Relaxed surfaces of SeSr2O4Bi2 (I4/mmm)

Miller indices refer to the conventional cell with roughly a = 4.0 Å, c = 22.2 Å. A slab's termination, or an adsorbate's site, needn't be the most stable one. Unless it was free, the lattice is the bulk crystal's, which may come from another functional.

A (001) slab (2 Bi, 4 O, 1 Se and 2 Sr atoms), relaxed in r2SCAN+rVV10 with the first atom held:
9
Lattice="3.9494 0 0 0 3.9494 0 0 0 23.9319" pbc="T T F"
Se 0 0 11.966
Bi 0 0 7.696
O 1.975 0 8.623
O 0 1.975 8.623
Sr 1.975 1.975 10.182
Sr 1.975 1.975 13.75
O 1.975 0 15.309
O 0 1.975 15.309
Bi 0 0 16.236
